Relaxed surfaces of Zr2Ge3 (Pmmn)

Miller indices refer to the conventional cell with roughly a = 3.8 Å, b = 3.8 Å, c = 12.6 Å. A slab's termination, or an adsorbate's site, needn't be the most stable one. Unless it was free, the lattice is the bulk crystal's, which may come from another functional.

A (112) slab (24 Ge and 16 Zr atoms), relaxed in RPBE:
40
Lattice="5.4604 0 0 -0.043 13.9302 0 0 0 23.8224" pbc="T T F"
Ge 1.368 7.557 7.369
Ge 5.4 5.424 7.787
Zr 4.033 7.991 7.91
Zr 2.65 4.821 8.025
Ge 1.338 2.121 8.099
Ge 4.028 2.143 8.13
Ge -0.019 12.83 8.053
Ge 3.998 10.723 8.403
Zr 1.277 10.105 8.621
Zr 2.714 13.455 8.627
Ge 4.074 6.404 10.098
Zr 1.327 6.985 10.202
Zr 5.432 3.684 10.302
Ge 1.34 1.088 10.592
Ge 4.062 1.111 10.641
Ge 2.698 4.157 10.608
Ge 2.689 11.696 10.721
Zr 5.389 12.419 10.944
Zr 4.036 9.073 11.005
Ge 1.293 9.555 11.295
Ge 1.373 5.445 12.528
Zr 4.09 5.927 12.818
Zr 2.737 2.581 12.878
Ge 5.437 3.305 13.101
Ge -0.033 10.843 13.214
Ge 1.326 13.913 13.231
Ge 4.064 13.89 13.181
Zr 2.694 11.317 13.52
Zr 1.339 8.015 13.62
Ge 4.053 8.596 13.725
Zr 5.412 1.546 15.196
Zr 1.389 4.895 15.201
Ge 4.128 4.278 15.419
Ge 1.328 12.88 15.723
Ge 4.098 12.858 15.693
Ge 2.685 2.17 15.769
Zr 0.015 10.179 15.797
Zr 4.093 7.009 15.913
Ge 2.726 9.576 16.035
Ge 1.298 7.443 16.454

A (112) slab with H added as an adsorbate (48 Ge, 1 H and 32 Zr atoms), relaxed in RPBE with the first 40 atoms held:
81
Lattice="10.9208 0 0 -0.043 13.9302 0 0 0 23.8224" pbc="T T F"
Ge 1.368 7.557 6.119
Ge 6.828 7.557 6.119
Ge 5.4 5.424 6.537
Ge 10.861 5.424 6.537
Zr 4.033 7.991 6.66
Zr 9.493 7.991 6.66
Ge 1.338 2.121 6.849
Ge 6.798 2.121 6.849
Zr 2.65 4.821 6.775
Zr 8.111 4.821 6.775
Ge -0.019 12.83 6.803
Ge 5.441 12.83 6.803
Ge 4.028 2.143 6.88
Ge 9.489 2.143 6.88
Ge 3.998 10.723 7.153
Ge 9.458 10.723 7.153
Zr 1.277 10.105 7.371
Zr 6.737 10.105 7.371
Zr 2.714 13.455 7.377
Zr 8.174 13.455 7.377
Ge 4.074 6.404 8.848
Ge 9.534 6.404 8.848
Zr 1.327 6.985 8.952
Zr 6.787 6.985 8.952
Zr 5.432 3.684 9.052
Zr 10.892 3.684 9.052
Ge 1.34 1.088 9.342
Ge 6.8 1.088 9.342
Ge 4.062 1.111 9.391
Ge 9.523 1.111 9.391
Ge 2.698 4.157 9.358
Ge 8.159 4.157 9.358
Ge 2.689 11.696 9.471
Ge 8.15 11.696 9.471
Zr 5.389 12.419 9.694
Zr 10.849 12.419 9.694
Zr 4.036 9.073 9.755
Zr 9.497 9.073 9.755
Ge 1.293 9.555 10.045
Ge 6.753 9.555 10.045
Ge 1.371 5.444 11.312
Ge 6.823 5.449 11.273
Zr 2.727 2.576 11.626
Zr 8.178 2.58 11.616
Zr 4.084 5.939 11.573
Zr 9.553 5.927 11.565
Ge 5.422 3.306 11.841
Ge 10.895 3.262 11.803
Ge 4.054 13.9 11.92
Ge 9.509 13.887 11.925
Ge -0.027 10.837 11.961
Ge 5.438 10.845 11.957
Ge 1.313 13.912 11.978
Ge 6.771 13.912 11.979
Zr 2.703 11.334 12.26
Zr 8.161 11.319 12.271
Zr 1.349 8.032 12.388
Zr 6.808 8.014 12.372
Ge 4.06 8.606 12.475
Ge 9.52 8.582 12.497
Zr 10.855 1.548 13.933
Zr 5.382 1.567 13.947
Zr 6.812 4.89 13.942
Ge 9.504 4.179 14.003
Zr 1.308 4.929 14.026
Ge 4.089 4.293 14.167
Ge 4.102 12.884 14.439
Ge 9.563 12.854 14.447
Ge 8.106 2.079 14.524
Ge 2.646 2.199 14.54
Zr 0.037 10.182 14.548
Zr 5.514 10.185 14.539
Ge 1.328 12.9 14.487
Ge 6.797 12.881 14.479
Zr 9.618 6.949 14.681
Zr 4.095 7.035 14.672
Ge 2.783 9.663 14.726
Ge 8.218 9.562 14.792
Ge 6.781 7.429 15.203
Ge 1.368 7.589 15.267
H 0.044 5.654 15.416

A (112) slab with H added as an adsorbate (48 Ge, 1 H and 32 Zr atoms), relaxed in RPBE with the first 40 atoms held:
81
Lattice="10.9208 0 0 -0.043 13.9302 0 0 0 23.8224" pbc="T T F"
Ge 1.368 7.557 6.119
Ge 6.828 7.557 6.119
Ge 5.4 5.424 6.537
Ge 10.861 5.424 6.537
Zr 4.033 7.991 6.66
Zr 9.493 7.991 6.66
Ge 1.338 2.121 6.849
Ge 6.798 2.121 6.849
Zr 2.65 4.821 6.775
Zr 8.111 4.821 6.775
Ge -0.019 12.83 6.803
Ge 5.441 12.83 6.803
Ge 4.028 2.143 6.88
Ge 9.489 2.143 6.88
Ge 3.998 10.723 7.153
Ge 9.458 10.723 7.153
Zr 1.277 10.105 7.371
Zr 6.737 10.105 7.371
Zr 2.714 13.455 7.377
Zr 8.174 13.455 7.377
Ge 4.074 6.404 8.848
Ge 9.534 6.404 8.848
Zr 1.327 6.985 8.952
Zr 6.787 6.985 8.952
Zr 5.432 3.684 9.052
Zr 10.892 3.684 9.052
Ge 1.34 1.088 9.342
Ge 6.8 1.088 9.342
Ge 4.062 1.111 9.391
Ge 9.523 1.111 9.391
Ge 2.698 4.157 9.358
Ge 8.159 4.157 9.358
Ge 2.689 11.696 9.471
Ge 8.15 11.696 9.471
Zr 5.389 12.419 9.694
Zr 10.849 12.419 9.694
Zr 4.036 9.073 9.755
Zr 9.497 9.073 9.755
Ge 1.293 9.555 10.045
Ge 6.753 9.555 10.045
Ge 1.368 5.439 11.276
Ge 6.828 5.437 11.274
Zr 2.732 2.581 11.627
Zr 8.19 2.579 11.626
Zr 4.089 5.925 11.565
Zr 9.544 5.926 11.566
Ge 4.066 13.914 11.844
Ge 5.431 3.297 11.858
Ge 10.89 3.3 11.853
Ge 9.523 13.885 11.934
Ge -0.019 10.841 11.966
Ge 5.438 10.832 11.98
Ge 1.331 13.906 12.005
Ge 6.772 13.911 11.961
Zr 2.716 11.334 12.284
Zr 8.164 11.317 12.269
Zr 1.333 8.009 12.363
Zr 6.796 8.009 12.364
Ge 4.042 8.596 12.475
Ge 9.509 8.59 12.474
Zr 5.397 1.515 13.949
Zr 1.383 4.887 13.948
Zr 6.845 4.895 13.948
Zr 10.867 1.542 13.961
Ge 4.13 4.271 14.164
Ge 9.582 4.27 14.164
Ge 6.803 12.879 14.42
Ge 2.668 2.194 14.528
Ge 8.129 2.163 14.521
Zr 0.006 10.17 14.549
Ge 1.319 12.865 14.513
Ge 4.032 12.892 14.474
Ge 9.544 12.858 14.455
Zr 5.443 10.193 14.61
Zr 4.085 7.006 14.658
Zr 9.542 7.006 14.666
Ge 2.71 9.547 14.769
Ge 8.178 9.574 14.769
Ge 1.286 7.427 15.201
Ge 6.748 7.439 15.196
H 4.416 11.64 15.673

A (112) slab with H added as an adsorbate (48 Ge, 1 H and 32 Zr atoms), relaxed in RPBE with the first 40 atoms held:
81
Lattice="10.9208 0 0 -0.043 13.9302 0 0 0 23.8224" pbc="T T F"
Ge 1.368 7.557 6.119
Ge 6.828 7.557 6.119
Ge 5.4 5.424 6.537
Ge 10.861 5.424 6.537
Zr 4.033 7.991 6.66
Zr 9.493 7.991 6.66
Ge 1.338 2.121 6.849
Ge 6.798 2.121 6.849
Zr 2.65 4.821 6.775
Zr 8.111 4.821 6.775
Ge -0.019 12.83 6.803
Ge 5.441 12.83 6.803
Ge 4.028 2.143 6.88
Ge 9.489 2.143 6.88
Ge 3.998 10.723 7.153
Ge 9.458 10.723 7.153
Zr 1.277 10.105 7.371
Zr 6.737 10.105 7.371
Zr 2.714 13.455 7.377
Zr 8.174 13.455 7.377
Ge 4.074 6.404 8.848
Ge 9.534 6.404 8.848
Zr 1.327 6.985 8.952
Zr 6.787 6.985 8.952
Zr 5.432 3.684 9.052
Zr 10.892 3.684 9.052
Ge 1.34 1.088 9.342
Ge 6.8 1.088 9.342
Ge 4.062 1.111 9.391
Ge 9.523 1.111 9.391
Ge 2.698 4.157 9.358
Ge 8.159 4.157 9.358
Ge 2.689 11.696 9.471
Ge 8.15 11.696 9.471
Zr 5.389 12.419 9.694
Zr 10.849 12.419 9.694
Zr 4.036 9.073 9.755
Zr 9.497 9.073 9.755
Ge 1.293 9.555 10.045
Ge 6.753 9.555 10.045
Ge 6.835 5.44 11.28
Ge 1.369 5.457 11.28
Zr 2.726 2.583 11.623
Zr 8.187 2.584 11.625
Zr 4.09 5.91 11.556
Zr 9.548 5.934 11.565
Ge 10.89 3.308 11.845
Ge 5.427 3.304 11.856
Ge 1.308 13.928 11.94
Ge 4.044 13.879 11.95
Ge 9.509 13.893 11.934
Ge 5.416 10.837 11.957
Ge 10.878 10.842 11.97
Ge 6.765 13.921 11.967
Zr 2.677 11.307 12.297
Zr 8.138 11.325 12.255
Zr 1.359 8.024 12.402
Zr 6.818 8.011 12.365
Ge 4.072 8.571 12.459
Ge 9.526 8.596 12.478
Zr 10.869 1.554 13.945
Zr 1.385 4.882 13.943
Zr 5.404 1.55 13.957
Zr 6.848 4.894 13.954
Ge 4.129 4.286 14.167
Ge 9.585 4.28 14.172
Ge 1.309 12.897 14.433
Ge 2.684 2.173 14.527
Ge 8.136 2.181 14.521
Zr 5.461 10.175 14.54
Ge 4.085 12.861 14.484
Ge 6.779 12.88 14.453
Ge 9.535 12.862 14.453
Zr 0.018 10.223 14.594
Zr 4.072 7.022 14.664
Zr 9.553 7.015 14.662
Ge 2.731 9.6 14.769
Ge 8.171 9.581 14.767
Ge 1.304 7.386 15.212
Ge 6.748 7.443 15.201
H 1.563 10.399 15.879

A (112) slab with OH added as an adsorbate (48 Ge, 1 H, 1 O and 32 Zr atoms), relaxed in RPBE with the first 40 atoms held:
82
Lattice="10.9208 0 0 -0.043 13.9302 0 0 0 23.8224" pbc="T T F"
Ge 1.368 7.557 6.119
Ge 6.828 7.557 6.119
Ge 5.4 5.424 6.537
Ge 10.861 5.424 6.537
Zr 4.033 7.991 6.66
Zr 9.493 7.991 6.66
Ge 1.338 2.121 6.849
Ge 6.798 2.121 6.849
Zr 2.65 4.821 6.775
Zr 8.111 4.821 6.775
Ge -0.019 12.83 6.803
Ge 5.441 12.83 6.803
Ge 4.028 2.143 6.88
Ge 9.489 2.143 6.88
Ge 3.998 10.723 7.153
Ge 9.458 10.723 7.153
Zr 1.277 10.105 7.371
Zr 6.737 10.105 7.371
Zr 2.714 13.455 7.377
Zr 8.174 13.455 7.377
Ge 4.074 6.404 8.848
Ge 9.534 6.404 8.848
Zr 1.327 6.985 8.952
Zr 6.787 6.985 8.952
Zr 5.432 3.684 9.052
Zr 10.892 3.684 9.052
Ge 1.34 1.088 9.342
Ge 6.8 1.088 9.342
Ge 4.062 1.111 9.391
Ge 9.523 1.111 9.391
Ge 2.698 4.157 9.358
Ge 8.159 4.157 9.358
Ge 2.689 11.696 9.471
Ge 8.15 11.696 9.471
Zr 5.389 12.419 9.694
Zr 10.849 12.419 9.694
Zr 4.036 9.073 9.755
Zr 9.497 9.073 9.755
Ge 1.293 9.555 10.045
Ge 6.753 9.555 10.045
Ge 1.37 5.436 11.269
Ge 6.831 5.437 11.274
Zr 2.732 2.583 11.622
Zr 8.19 2.584 11.62
Zr 4.084 5.921 11.565
Zr 9.551 5.922 11.562
Ge 10.893 3.301 11.837
Ge 5.433 3.298 11.852
Ge 1.307 13.925 11.922
Ge 4.054 13.889 11.936
Ge 9.523 13.908 11.891
Ge -0.022 10.793 12.022
Ge 5.428 10.844 11.959
Ge 6.771 13.918 11.969
Zr 2.685 11.319 12.302
Zr 8.158 11.335 12.289
Zr 1.34 7.993 12.362
Zr 6.809 8.007 12.361
Ge 4.055 8.579 12.468
Ge 9.515 8.579 12.475
Zr 10.882 1.559 13.939
Zr 1.393 4.862 13.933
Zr 6.86 4.885 13.946
Zr 5.412 1.542 13.957
Ge 4.14 4.268 14.152
Ge 9.596 4.266 14.169
Ge 1.347 12.944 14.383
Ge 9.521 12.97 14.355
Ge 2.695 2.173 14.533
Ge 8.142 2.176 14.521
Zr 5.494 10.185 14.538
Ge 4.095 12.865 14.465
Ge 6.767 12.885 14.468
Zr 4.097 6.99 14.669
Zr 9.563 6.988 14.655
Ge 2.767 9.517 14.696
Ge 8.201 9.519 14.688
Zr 0.032 10.271 14.874
Ge 1.325 7.375 15.173
Ge 6.761 7.424 15.201
O 0.064 10.72 16.763
H 0.201 11.25 17.557

A (112) slab with OH added as an adsorbate (48 Ge, 1 H, 1 O and 32 Zr atoms), relaxed in RPBE with the first 40 atoms held:
82
Lattice="10.9208 0 0 -0.043 13.9302 0 0 0 23.8224" pbc="T T F"
Ge 1.368 7.557 6.119
Ge 6.828 7.557 6.119
Ge 5.4 5.424 6.537
Ge 10.861 5.424 6.537
Zr 4.033 7.991 6.66
Zr 9.493 7.991 6.66
Ge 1.338 2.121 6.849
Ge 6.798 2.121 6.849
Zr 2.65 4.821 6.775
Zr 8.111 4.821 6.775
Ge -0.019 12.83 6.803
Ge 5.441 12.83 6.803
Ge 4.028 2.143 6.88
Ge 9.489 2.143 6.88
Ge 3.998 10.723 7.153
Ge 9.458 10.723 7.153
Zr 1.277 10.105 7.371
Zr 6.737 10.105 7.371
Zr 2.714 13.455 7.377
Zr 8.174 13.455 7.377
Ge 4.074 6.404 8.848
Ge 9.534 6.404 8.848
Zr 1.327 6.985 8.952
Zr 6.787 6.985 8.952
Zr 5.432 3.684 9.052
Zr 10.892 3.684 9.052
Ge 1.34 1.088 9.342
Ge 6.8 1.088 9.342
Ge 4.062 1.111 9.391
Ge 9.523 1.111 9.391
Ge 2.698 4.157 9.358
Ge 8.159 4.157 9.358
Ge 2.689 11.696 9.471
Ge 8.15 11.696 9.471
Zr 5.389 12.419 9.694
Zr 10.849 12.419 9.694
Zr 4.036 9.073 9.755
Zr 9.497 9.073 9.755
Ge 1.293 9.555 10.045
Ge 6.753 9.555 10.045
Ge 6.838 5.426 11.346
Ge 1.361 5.459 11.262
Zr 2.704 2.568 11.602
Zr 8.188 2.583 11.635
Zr 4.103 5.939 11.569
Zr 9.546 5.945 11.576
Ge 5.44 3.219 11.769
Ge 10.881 3.32 11.845
Ge 4.045 13.883 11.923
Ge 9.516 13.91 11.918
Ge -0.02 10.846 11.954
Ge 5.438 10.83 11.957
Ge 1.305 13.912 11.976
Ge 6.775 13.914 11.978
Zr 2.705 11.315 12.271
Zr 8.167 11.346 12.256
Zr 1.362 8.017 12.381
Zr 6.818 8.026 12.387
Ge 4.074 8.577 12.525
Ge 9.535 8.616 12.466
Ge 3.982 4.117 13.823
Zr 5.388 1.539 13.924
Zr 1.328 4.898 13.93
Zr 10.829 1.577 13.952
Zr 6.735 4.934 14.126
Ge 9.528 4.311 14.201
Ge 4.106 12.847 14.446
Ge 9.57 12.909 14.437
Ge 2.643 2.024 14.531
Ge 8.082 2.23 14.549
Zr 0.085 10.199 14.535
Zr 5.509 10.204 14.549
Ge 1.345 12.886 14.473
Ge 6.786 12.904 14.491
Zr 9.581 7.057 14.672
Ge 8.278 9.702 14.688
Zr 4.181 6.903 14.75
Ge 2.782 9.547 14.805
Ge 1.346 7.426 15.216
Ge 6.894 7.702 15.252
O 5.4 5.466 15.903
H 4.907 4.683 16.212

A (001) slab (6 Ge and 4 Zr atoms), relaxed in RPBE with the first 5 atoms held:
10
Lattice="3.8459 0 0 0 3.8763 0 0 0 25.9773" pbc="T T F"
Ge 2.884 2.907 6.392
Zr 0.961 0.969 6.975
Ge 2.884 0.969 9.184
Ge 0.961 2.907 9.175
Zr 2.884 2.907 11.392
Ge 0.961 0.969 12.086
Ge 2.884 0.969 13.968
Zr 0.961 2.907 14.441
Zr 2.884 0.969 16.758
Ge 0.961 2.907 17.265

A (001) slab with H added as an adsorbate (24 Ge, 1 H and 16 Zr atoms), relaxed in RPBE with the first 20 atoms held:
41
Lattice="0 7.7526 0 -7.6917 -3.8763 0 0 0 25.9773" pbc="T T F"
Ge -4.807 -0.969 6.392
Ge -4.807 2.907 6.392
Ge -0.961 2.907 6.392
Ge -0.961 6.783 6.392
Zr -6.73 -2.907 6.975
Zr -6.73 0.969 6.975
Zr -2.884 0.969 6.975
Zr -2.884 4.845 6.975
Ge -6.73 -0.969 9.175
Ge -2.884 -0.969 9.175
Ge -4.807 0.969 9.184
Ge -0.961 0.969 9.184
Ge -6.73 2.907 9.175
Ge -2.884 2.907 9.175
Ge -4.807 4.845 9.184
Ge -0.961 4.845 9.184
Zr -4.807 -0.969 11.392
Zr -4.807 2.907 11.392
Zr -0.961 2.907 11.392
Zr -0.961 6.783 11.392
Ge -6.73 -2.909 12.092
Ge -6.73 0.971 12.083
Ge -2.885 0.969 12.086
Ge -2.884 4.845 12.086
Ge -4.81 0.973 13.964
Ge -0.965 0.969 13.973
Ge -4.804 4.845 13.973
Ge -0.958 4.849 13.964
Zr -6.73 -0.976 14.441
Zr -6.73 2.919 14.432
Zr -2.889 -0.967 14.451
Zr -2.88 2.909 14.451
Zr -4.764 0.958 16.749
Zr -1.005 4.834 16.749
Zr -0.952 0.968 16.759
Zr -4.817 4.844 16.759
Ge -6.73 -0.905 17.25
Ge -2.88 -0.98 17.277
Ge -6.73 2.796 17.25
Ge -2.889 2.897 17.277
H -6.73 -3.21 17.747

A (001) slab with H added as an adsorbate (24 Ge, 1 H and 16 Zr atoms), relaxed in RPBE with the first 20 atoms held:
41
Lattice="0 7.7526 0 -7.6917 -3.8763 0 0 0 25.9773" pbc="T T F"
Ge -6.73 -0.969 6.218
Ge -2.884 -0.969 6.218
Ge -6.73 2.907 6.218
Ge -2.884 2.907 6.218
Zr -4.807 0.969 6.736
Zr -0.961 0.969 6.736
Zr -4.807 4.845 6.736
Zr -0.961 4.845 6.736
Zr -6.73 -0.969 9.039
Zr -2.884 -0.969 9.039
Zr -6.73 2.907 9.039
Zr -2.884 2.907 9.039
Ge -4.807 0.969 9.535
Ge -0.961 0.969 9.535
Ge -4.807 4.845 9.535
Ge -0.961 4.845 9.535
Ge -6.73 -2.907 11.373
Ge -6.73 0.969 11.373
Ge -2.884 0.969 11.373
Ge -2.884 4.845 11.373
Zr -4.807 -0.969 12.073
Zr -4.807 2.907 12.083
Zr -0.956 2.907 12.077
Zr -0.967 6.783 12.077
Ge -6.727 -0.969 14.309
Ge -2.888 -0.969 14.309
Ge -4.807 0.976 14.309
Ge -0.961 0.969 14.285
Ge -6.74 2.907 14.3
Ge -2.875 2.907 14.3
Ge -4.807 4.839 14.309
Ge -0.961 4.845 14.285
Zr -6.724 -2.903 16.494
Zr -6.724 0.965 16.494
Zr -2.891 0.965 16.494
Zr -2.891 4.849 16.494
Ge -0.964 2.907 17.042
Ge -0.959 6.783 17.042
Ge -4.807 2.907 17.089
Ge -4.807 -0.969 17.574
H -4.807 -0.969 19.155

A (001) slab with H added as an adsorbate (24 Ge, 1 H and 16 Zr atoms), relaxed in RPBE with the first 20 atoms held:
41
Lattice="0 7.7526 0 -7.6917 -3.8763 0 0 0 25.9773" pbc="T T F"
Ge -6.73 -0.969 6.218
Ge -2.884 -0.969 6.218
Ge -6.73 2.907 6.218
Ge -2.884 2.907 6.218
Zr -4.807 0.969 6.736
Zr -0.961 0.969 6.736
Zr -4.807 4.845 6.736
Zr -0.961 4.845 6.736
Zr -6.73 -0.969 9.039
Zr -2.884 -0.969 9.039
Zr -6.73 2.907 9.039
Zr -2.884 2.907 9.039
Ge -4.807 0.969 9.535
Ge -0.961 0.969 9.535
Ge -4.807 4.845 9.535
Ge -0.961 4.845 9.535
Ge -6.73 -2.907 11.373
Ge -6.73 0.969 11.373
Ge -2.884 0.969 11.373
Ge -2.884 4.845 11.373
Zr -4.809 -0.968 12.088
Zr -4.81 2.904 12.092
Zr -0.958 2.902 12.087
Zr -0.962 6.787 12.086
Ge -6.729 -0.971 14.306
Ge -2.89 -0.972 14.307
Ge -4.805 0.972 14.309
Ge -0.98 0.974 14.302
Ge -6.735 2.895 14.308
Ge -2.883 2.904 14.302
Ge -4.816 4.843 14.302
Ge -0.961 4.842 14.287
Zr -6.722 1.006 16.484
Zr -2.855 0.984 16.524
Zr -2.844 4.86 16.475
Zr -6.682 -2.858 16.571
Ge -4.767 2.913 17.069
Ge -0.958 2.933 17.062
Ge -0.929 6.823 17.084
Ge -4.815 -0.991 17.246
H -5.814 -1.967 18.288

A (001) slab (24 Ge and 16 Zr atoms), relaxed in RPBE with the first 20 atoms held:
40
Lattice="0 7.7526 0 -7.6917 -3.8763 0 0 0 25.9773" pbc="T T F"
Ge -6.73 -0.969 6.218
Ge -2.884 -0.969 6.218
Ge -6.73 2.907 6.218
Ge -2.884 2.907 6.218
Zr -4.807 0.969 6.736
Zr -0.961 0.969 6.736
Zr -4.807 4.845 6.736
Zr -0.961 4.845 6.736
Zr -6.73 -0.969 9.039
Zr -2.884 -0.969 9.039
Zr -6.73 2.907 9.039
Zr -2.884 2.907 9.039
Ge -4.807 0.969 9.535
Ge -0.961 0.969 9.535
Ge -4.807 4.845 9.535
Ge -0.961 4.845 9.535
Ge -6.73 -2.907 11.373
Ge -6.73 0.969 11.373
Ge -2.884 0.969 11.373
Ge -2.884 4.845 11.373
Zr -4.807 -0.969 12.089
Zr -4.807 2.907 12.091
Zr -0.962 2.907 12.089
Zr -0.961 6.783 12.089
Ge -6.731 -0.969 14.308
Ge -2.884 -0.969 14.308
Ge -4.807 0.969 14.299
Ge -0.961 0.969 14.299
Ge -6.728 2.907 14.311
Ge -2.886 2.907 14.311
Ge -4.807 4.845 14.299
Ge -0.961 4.845 14.299
Zr -6.73 -2.907 16.511
Zr -6.73 0.968 16.511
Zr -2.885 0.968 16.511
Zr -2.885 4.846 16.511
Ge -4.807 -0.969 17.093
Ge -4.807 2.907 17.091
Ge -0.963 2.907 17.092
Ge -0.96 6.783 17.092

A (001) slab with OH added as an adsorbate (24 Ge, 1 H, 1 O and 16 Zr atoms), relaxed in RPBE with the first 20 atoms held:
42
Lattice="0 7.7526 0 -7.6917 -3.8763 0 0 0 25.9773" pbc="T T F"
Ge -4.807 -0.969 6.392
Ge -4.807 2.907 6.392
Ge -0.961 2.907 6.392
Ge -0.961 6.783 6.392
Zr -6.73 -2.907 6.975
Zr -6.73 0.969 6.975
Zr -2.884 0.969 6.975
Zr -2.884 4.845 6.975
Ge -6.73 -0.969 9.175
Ge -2.884 -0.969 9.175
Ge -4.807 0.969 9.184
Ge -0.961 0.969 9.184
Ge -6.73 2.907 9.175
Ge -2.884 2.907 9.175
Ge -4.807 4.845 9.184
Ge -0.961 4.845 9.184
Zr -4.807 -0.969 11.392
Zr -4.807 2.907 11.392
Zr -0.961 2.907 11.392
Zr -0.961 6.783 11.392
Ge -6.713 -2.906 12.101
Ge -6.729 0.969 12.097
Ge -2.886 0.969 12.094
Ge -2.901 4.846 12.098
Ge -0.959 0.97 13.95
Ge -4.809 0.97 13.986
Ge -0.965 4.846 13.952
Ge -4.808 4.847 14.103
Zr -6.735 -0.959 14.442
Zr -2.881 -0.957 14.435
Zr -6.736 2.898 14.438
Zr -2.88 2.897 14.434
Zr -4.814 0.974 16.741
Zr -0.949 0.974 16.727
Zr -0.991 4.85 16.73
Ge -6.77 -0.931 17.277
Ge -2.861 -0.93 17.27
Ge -6.77 2.878 17.27
Ge -2.864 2.881 17.27
Zr -4.823 4.855 17.497
O -4.827 4.859 19.437
H -5.328 -2.594 20.206

A (001) slab with OH added as an adsorbate (24 Ge, 1 H, 1 O and 16 Zr atoms), relaxed in RPBE with the first 20 atoms held:
42
Lattice="0 7.7526 0 -7.6917 -3.8763 0 0 0 25.9773" pbc="T T F"
Ge -6.73 -0.969 6.218
Ge -2.884 -0.969 6.218
Ge -6.73 2.907 6.218
Ge -2.884 2.907 6.218
Zr -4.807 0.969 6.736
Zr -0.961 0.969 6.736
Zr -4.807 4.845 6.736
Zr -0.961 4.845 6.736
Zr -6.73 -0.969 9.039
Zr -2.884 -0.969 9.039
Zr -6.73 2.907 9.039
Zr -2.884 2.907 9.039
Ge -4.807 0.969 9.535
Ge -0.961 0.969 9.535
Ge -4.807 4.845 9.535
Ge -0.961 4.845 9.535
Ge -6.73 -2.907 11.373
Ge -6.73 0.969 11.373
Ge -2.884 0.969 11.373
Ge -2.884 4.845 11.373
Zr -4.805 -0.968 12.088
Zr -4.806 2.906 12.09
Zr -0.96 2.915 12.08
Zr -0.968 6.777 12.082
Ge -6.725 -0.964 14.308
Ge -2.883 -0.979 14.312
Ge -4.809 0.968 14.309
Ge -0.962 0.965 14.277
Ge -6.729 2.903 14.293
Ge -2.878 2.899 14.309
Ge -4.793 4.84 14.305
Ge -0.956 4.851 14.306
Zr -6.761 -2.879 16.462
Zr -6.775 1.002 16.519
Zr -2.903 1.006 16.478
Zr -2.916 4.865 16.598
Ge -4.861 2.919 17.056
Ge -0.984 2.934 17.084
Ge -0.971 6.829 17.055
Ge -4.804 -0.979 17.28
O -3.786 5.666 18.661
H -3.129 -1.511 19.094

A (001) slab (24 Ge and 16 Zr atoms), relaxed in RPBE with the first 20 atoms held:
40
Lattice="0 7.7526 0 -7.6917 -3.8763 0 0 0 25.9773" pbc="T T F"
Ge -4.807 -0.969 6.392
Ge -4.807 2.907 6.392
Ge -0.961 2.907 6.392
Ge -0.961 6.783 6.392
Zr -6.73 -2.907 6.975
Zr -6.73 0.969 6.975
Zr -2.884 0.969 6.975
Zr -2.884 4.845 6.975
Ge -6.73 -0.969 9.175
Ge -2.884 -0.969 9.175
Ge -4.807 0.969 9.184
Ge -0.961 0.969 9.184
Ge -6.73 2.907 9.175
Ge -2.884 2.907 9.175
Ge -4.807 4.845 9.184
Ge -0.961 4.845 9.184
Zr -4.807 -0.969 11.392
Zr -4.807 2.907 11.392
Zr -0.961 2.907 11.392
Zr -0.961 6.783 11.392
Ge -6.729 -2.907 12.09
Ge -6.729 0.969 12.089
Ge -2.886 0.969 12.089
Ge -2.885 4.846 12.09
Ge -4.808 0.968 13.974
Ge -0.962 0.967 13.969
Ge -4.808 4.843 13.975
Ge -0.962 4.844 13.969
Zr -6.731 -0.972 14.437
Zr -2.885 -0.972 14.438
Zr -6.732 2.906 14.44
Zr -2.884 2.906 14.44
Zr -4.808 0.973 16.764
Zr -0.961 0.973 16.756
Zr -4.808 4.849 16.76
Zr -0.963 4.85 16.756
Ge -6.732 -0.964 17.26
Ge -2.884 -0.964 17.26
Ge -6.732 2.91 17.261
Ge -2.884 2.91 17.261
